Relaxed surfaces of YTaB4 (P6/mmm)

Miller indices refer to the conventional cell with roughly a = 3.2 Å, c = 7.2 Å. A slab's termination, or an adsorbate's site, needn't be the most stable one. Unless it was free, the lattice is the bulk crystal's, which may come from another functional.

A (0001) slab (16 B, 4 Ta and 4 Y atoms), relaxed in r2SCAN:
24
Lattice="3.139 0 0 0 5.4369 0 0 0 29.8203" pbc="T T F"
Y 0 0 7.779
B 1.569 0.946 9.594
B 0 1.834 9.637
B 0 3.603 9.637
B 1.569 4.491 9.594
Ta 0 0 11.255
Ta 1.569 2.718 11.297
B 1.569 0.906 12.917
B 0 1.811 12.931
B 0 3.626 12.931
B 1.569 4.531 12.917
Y 0 0 14.916
Y 1.569 2.718 14.904
B 1.569 0.908 16.889
B 0 1.812 16.903
B 0 3.625 16.903
B 1.569 4.529 16.889
Ta 0 0 18.524
Ta 1.569 2.718 18.565
B 1.569 0.884 20.183
B 0 1.772 20.226
B 0 3.665 20.226
B 1.569 4.552 20.183
Y 1.569 2.718 22.042

A (0001) slab (8 B, 2 Ta and 2 Y atoms), relaxed in r2SCAN with the first 6 atoms held:
12
Lattice="3.139 0 0 -1.5695 2.7184 0 0 0 27.8397" pbc="T T F"
B 1.569 0.906 10.949
B 0 1.812 10.949
Y 0 0 12.93
B 1.569 0.906 14.91
B 0 1.812 14.91
Ta 0 0 16.56
B 1.569 0.906 7.707
B 0 1.812 7.707
Ta 0 0 9.3
B 1.569 0.906 18.205
B 0 1.812 18.205
Y 0 0 20.079

A (10-12) slab (20 B, 5 Ta and 5 Y atoms), relaxed in r2SCAN:
30
Lattice="3.139 0 0 0 9.0702 0 0 0 24.9275" pbc="T T F"
B 1.569 3.664 7.8
Y 0 5.894 7.915
B 0 8.668 7.992
Ta 1.569 1.309 8.268
B 0 3.147 8.273
B 1.569 8.017 8.496
B 0 2.064 9.883
B 1.569 6.871 9.952
Y 1.569 4.219 10.289
Ta 0 8.71 10.34
B 1.569 1.507 10.574
B 0 6.326 10.674
B 1.569 0.418 12.05
B 0 5.233 12.163
Y 0 2.552 12.464
Ta 1.569 7.087 12.464
B 0 8.942 12.765
B 1.569 4.687 12.878
B 0 7.849 14.253
B 1.569 3.597 14.354
Y 1.569 0.885 14.639
Ta 0 5.465 14.588
B 0 3.04 15.045
B 1.569 7.304 14.976
B 1.569 6.158 16.432
B 0 1.958 16.655
Ta 1.569 3.796 16.659
B 0 5.507 16.935
Y 0 8.281 17.012
B 1.569 1.441 17.127

A (10-13) slab (48 B, 12 Ta and 12 Y atoms), relaxed in r2SCAN:
72
Lattice="6.2779 0 0 1.5695 10.9187 0 0 0 26.1453" pbc="T T F"
Y 6.275 0.434 7.581
B 3.14 2.81 8.163
B 6.28 2.82 8.15
B 1.597 2.086 8.589
B 4.68 2.085 8.589
Ta 1.584 4.416 8.724
Ta 4.696 4.419 8.723
B 1.568 6.799 8.73
B 4.71 6.792 8.718
B 3.139 6.204 9.1
B 6.277 6.201 9.089
Y 3.141 8.926 9.31
Y 6.273 8.93 9.302
B 1.595 0.684 9.686
B 4.684 0.682 9.689
B 1.569 10.907 10.242
B 4.709 10.917 10.29
Ta 6.278 2.395 10.442
Ta 3.139 2.4 10.474
B 3.138 4.858 10.466
B 6.28 4.857 10.457
B 1.568 4.18 11.034
B 4.711 4.182 11.032
Y 1.569 6.89 11.267
Y 4.708 6.888 11.267
B 1.571 9.541 11.453
B 4.708 9.549 11.465
B 3.14 8.874 12.066
B 6.277 8.874 12.073
Ta 1.572 0.371 12.186
Ta 4.706 0.375 12.183
B 1.568 2.818 12.26
B 4.711 2.821 12.261
B 6.278 2.134 12.847
B 3.14 2.143 12.857
Y 3.138 4.826 13.076
Y 6.279 4.829 13.069
B 3.139 7.521 13.299
B 6.277 7.512 13.289
B 1.571 6.837 13.886
B 4.706 6.834 13.885
Ta 1.567 9.284 13.959
Ta 4.711 9.279 13.962
B 3.14 0.781 14.072
B 6.277 0.781 14.079
B 1.568 0.114 14.692
B 4.709 0.106 14.681
Y 1.57 2.765 14.879
Y 4.708 2.767 14.879
B 1.571 5.475 15.111
B 4.706 5.473 15.114
B 3.137 4.798 15.688
B 6.279 4.797 15.679
Ta 3.139 7.26 15.704
Ta 6.278 7.255 15.671
B 3.139 9.667 15.903
B 6.278 9.656 15.855
B 1.544 8.971 16.459
B 4.733 8.973 16.456
Y 3.144 0.724 16.843
Y 6.276 0.729 16.835
B 6.278 3.451 17.046
B 3.139 3.454 17.056
B 1.571 2.856 17.415
B 4.706 2.863 17.427
Ta 1.555 5.239 17.421
Ta 4.721 5.236 17.422
B 1.542 7.569 17.556
B 4.737 7.57 17.556
B 3.137 6.835 17.995
B 6.277 6.845 17.983
Y 3.141 9.221 18.564

A (11-24) slab (36 B, 9 Ta and 9 Y atoms), relaxed in r2SCAN:
54
Lattice="5.4369 0 0 0 9.598 0 0 0 25.0141" pbc="T T F"
Y 0 5.703 7.613
B 0.806 2.906 7.797
B 4.631 2.906 7.797
Ta 0 0.708 7.975
B 0.865 8.172 8.044
B 4.572 8.172 8.044
B 1.834 1.884 8.733
B 3.603 1.884 8.733
Y 2.718 4.506 8.827
B 1.801 7.027 8.98
B 3.636 7.027 8.98
Ta 2.718 9.259 9.003
B 0.897 0.923 10.09
B 4.54 0.923 10.09
Y 0 3.498 10.138
B 0.907 5.986 10.187
B 4.53 5.986 10.187
Ta 0 8.238 10.23
B 1.819 9.486 11.243
B 3.618 9.486 11.243
Y 2.718 2.424 11.292
Ta 2.718 7.202 11.319
B 1.812 4.944 11.369
B 3.625 4.944 11.369
B 0.912 8.446 12.441
B 4.525 8.446 12.441
Y 0 1.385 12.507
Ta 0 6.184 12.507
B 0.912 3.923 12.573
B 4.525 3.923 12.573
B 1.812 7.425 13.646
B 3.625 7.425 13.646
Y 2.718 0.347 13.722
Ta 2.718 5.167 13.695
B 1.819 2.882 13.771
B 3.618 2.882 13.771
Ta 0 4.131 14.784
B 0.907 6.383 14.827
B 4.53 6.383 14.827
B 0.897 1.848 14.924
B 4.54 1.848 14.924
Y 0 8.871 14.876
Ta 2.718 3.109 16.011
B 1.801 5.341 16.034
B 3.636 5.341 16.034
Y 2.718 7.862 16.187
B 1.834 0.887 16.281
B 3.603 0.887 16.281
Ta 0 2.062 17.039
B 0.865 4.197 16.97
B 4.572 4.197 16.97
B 0.806 9.463 17.217
B 4.631 9.463 17.217
Y 0 6.665 17.401
